Relaxed crystal structures

BaMnO3 (P63/mmc), relaxed in r2SCAN+U+rVV10:
{"group": "P6_3/mmc", "cell": {"a": 5.622, "c": 9.193}, "sites": [["Ba", "2a", 0, 0, 0], ["Ba", "2c", "1/3", "2/3", 0.25], ["Mn", "4f", "1/3", "2/3", 0.6124], ["O", "6g", 0.5, 0, 0], ["O", "6h", 0.8126, 0.6252, 0.25]]}

LaMnO3 (Pnma), relaxed in r2SCAN+U+rVV10:
{"group": "Pbnm", "cell": {"a": 5.545, "b": 5.535, "c": 7.822}, "sites": [["La", "4c", 0.9941, 0.0264, 0.25], ["Mn", "4b", 0.5, 0, 0], ["O", "4c", 0.0716, 0.489, 0.25], ["O", "8d", 0.723, 0.2788, 0.0383]]}

BaLaMnO4 (P4/nmm), relaxed in r2SCAN+U+rVV10:
{"group": "P4/nmm", "origin": 2, "cell": {"a": 3.955, "c": 12.853}, "sites": [["La", "2c", 0.25, 0.25, 0.8908], ["Ba", "2c", 0.25, 0.25, 0.6075], ["Mn", "2c", 0.25, 0.25, 0.2425], ["O", "2c", 0.25, 0.25, 0.0731], ["O", "2c", 0.25, 0.25, 0.3995], ["O", "4f", 0.75, 0.25, 0.2301]]}

RbMnO2 (P21/m), relaxed in r2SCAN+U+rVV10:
{"group": "P2_1/m", "cell": {"a": 5.935, "b": 2.948, "c": 7.12, "beta": 98.97}, "sites": [["Mn", "2e", 0.1806, 0.25, 0.1336], ["Rb", "2e", 0.2815, 0.25, 0.6516], ["O", "2e", 0.8114, 0.25, 0.0441], ["O", "2e", 0.7834, 0.25, 0.6884]]}

SrMn2O4 (P2/c), relaxed in r2SCAN+U+rVV10:
{"group": "P2/c", "cell": {"a": 6.137, "b": 5.642, "c": 5.672, "beta": 109.58}, "sites": [["Sr", "2f", 0.5, 0.1955, 0.25], ["Mn", "2e", 0, 0.3666, 0.25], ["Mn", "2e", 0, 0.8637, 0.25], ["O", "4g", 0.8164, 0.3858, 0.5556], ["O", "4g", 0.8044, 0.8879, 0.5575]]}
